Relaxed crystal structures

Ba2ZnIrO6 (R-3m), relaxed in r2SCAN:
{"group": "R-3m", "cell": {"a": 5.792, "c": 28.512}, "sites": [["Ba", "6c", 0, 0, 0.1281], ["Ba", "6c", 0, 0, 0.2836], ["Zn", "6c", 0, 0, 0.4048], ["Ir", "3a", 0, 0, 0], ["Ir", "3b", 0, 0, 0.5], ["O", "18h", 0.4882, 0.5118, 0.1261], ["O", "18h", 0.5096, 0.4904, 0.2942]]}

Ba2MgIrO6 (P-3m1), relaxed in r2SCAN:
{"group": "P-3m1", "cell": {"a": 5.759, "c": 14.131}, "sites": [["Ba", "2d", "2/3", "1/3", 0.0982], ["Ba", "2c", 0, 0, 0.2517], ["Ba", "2d", "2/3", "1/3", 0.4093], ["Mg", "2d", "1/3", "2/3", 0.1494], ["Mg", "1b", 0, 0, 0.5], ["Ir", "1a", 0, 0, 0], ["Ir", "2d", "1/3", "2/3", 0.3404], ["O", "6i", 0.1587, 0.8413, 0.078], ["O", "6i", 0.4861, 0.5139, 0.2549], ["O", "6i", 0.1725, 0.8275, 0.4163]]}

Ba2MgIrO6 (R-3m), relaxed in r2SCAN:
{"group": "R-3m", "cell": {"a": 5.779, "c": 28.476}, "sites": [["Ba", "6c", 0, 0, 0.1284], ["Ba", "6c", 0, 0, 0.2846], ["Mg", "6c", 0, 0, 0.4059], ["Ir", "3a", 0, 0, 0], ["Ir", "3b", 0, 0, 0.5], ["O", "18h", 0.4873, 0.5127, 0.1256], ["O", "18h", 0.5086, 0.4914, 0.2945]]}

Ba2MgIrO6 (R-3m), relaxed in HSE06:
{"group": "R-3m", "cell": {"a": 5.766, "c": 28.45}, "sites": [["Ba", "6c", 0, 0, 0.1284], ["Ba", "6c", 0, 0, 0.2843], ["Mg", "6c", 0, 0, 0.4056], ["Ir", "3a", 0, 0, 0], ["Ir", "3b", 0, 0, 0.5], ["O", "18h", 0.4862, 0.5138, 0.1259], ["O", "18h", 0.5095, 0.4905, 0.2948]]}

Ba2MgIrO6 (P63mc), relaxed in r2SCAN:
{"group": "P6_3mc", "cell": {"a": 5.77, "c": 9.587}, "sites": [["Ba", "2a", 0, 0, 0.008], ["Ba", "2b", "2/3", "1/3", 0.2609], ["Mg", "2b", "1/3", "2/3", 0.1167], ["Ir", "2b", "1/3", "2/3", 0.396], ["O", "6c", 0.1803, 0.8197, 0.2742], ["O", "6c", 0.4933, 0.5067, 0.5113]]}

Ba4MgZnIr2O12 (P21/m), relaxed in r2SCAN:
{"group": "P2_1/m", "cell": {"a": 10.018, "b": 5.78, "c": 10.075, "beta": 109.48}, "sites": [["Ba", "2e", 0.3782, 0.25, 0.385], ["Ba", "2e", 0.8789, 0.75, 0.3846], ["Ba", "2e", 0.9684, 0.25, 0.1478], ["Ba", "2e", 0.4653, 0.75, 0.1479], ["Mg", "2e", 0.6571, 0.25, 0.2178], ["Zn", "2e", 0.1554, 0.75, 0.2139], ["Ir", "2e", 0.2518, 0.25, -0.0003], ["Ir", "2e", 0.7499, 0.25, 0.4997], ["O", "2e", 0.8635, 0.25, 0.3775], ["O", "2e", 0.3658, 0.75, 0.3806], ["O", "4f", 0.6321, 0.4807, 0.3757], ["O", "4f", 0.1321, 0.9825, 0.3782], ["O", "2e", 0.4493, 0.25, 0.1119], ["O", "2e", 0.9469, 0.75, 0.1132], ["O", "4f", 0.215, 0.4852, 0.1198], ["O", "4f", 0.7122, 0.9878, 0.1175]]}

Ba4HfIr2O12 (R-3m), relaxed in r2SCAN:
{"group": "R-3m", "cell": {"a": 5.768, "c": 27.934}, "sites": [["Ba", "6c", 0, 0, 0.133], ["Ba", "6c", 0, 0, 0.2886], ["Hf", "3a", 0, 0, 0], ["Ir", "6c", 0, 0, 0.4193], ["O", "18h", 0.4919, 0.5081, 0.1209], ["O", "18h", 0.4965, 0.5035, 0.2908]]}

Ba2La2MgIr2O12 (R-3), relaxed in r2SCAN:
{"group": "R-3", "cell": {"a": 5.655, "c": 27.425}, "sites": [["Ba", "6c", 0, 0, 0.1326], ["La", "6c", 0, 0, 0.2907], ["Mg", "3a", 0, 0, 0], ["Ir", "6c", 0, 0, 0.4157], ["O", "18f", 0.4642, 0.4686, 0.1173], ["O", "18f", 0.4332, 0.4522, 0.2948]]}

Ba4TiIr2O12 (P63mc), relaxed in r2SCAN:
{"group": "P6_3mc", "cell": {"a": 5.702, "c": 18.731}, "sites": [["Ba", "2b", "2/3", "1/3", 0.126], ["Ba", "2a", 0, 0, 0.2589], ["Ba", "2b", "1/3", "2/3", 0.3897], ["Ba", "2b", "2/3", "1/3", 0.5168], ["Ti", "2b", "2/3", "1/3", 0.3257], ["Ir", "2b", "1/3", "2/3", 0.2029], ["Ir", "2a", 0, 0, 0.4505], ["O", "6c", 0.1782, 0.8218, 0.1471], ["O", "6c", 0.5016, 0.4984, 0.2661], ["O", "6c", 0.8321, 0.1679, 0.3863], ["O", "6c", 0.1592, 0.8408, 0.5034]]}

Ba4TiIr2O12 (P63mc), relaxed in r2SCAN:
{"group": "P6_3mc", "cell": {"a": 5.788, "c": 19.165}, "sites": [["Ba", "2a", 0, 0, 0], ["Ba", "2b", "2/3", "1/3", 0.1371], ["Ba", "2a", 0, 0, 0.2835], ["Ba", "2b", "2/3", "1/3", 0.3738], ["Ti", "2b", "1/3", "2/3", 0.4302], ["Ir", "2b", "1/3", "2/3", 0.0615], ["Ir", "2b", "1/3", "2/3", 0.2082], ["O", "6c", 0.4956, 0.5044, 0.0109], ["O", "6c", 0.1882, 0.8118, 0.1326], ["O", "6c", 0.4953, 0.5047, 0.2542], ["O", "6c", 0.1706, 0.8294, 0.3918]]}
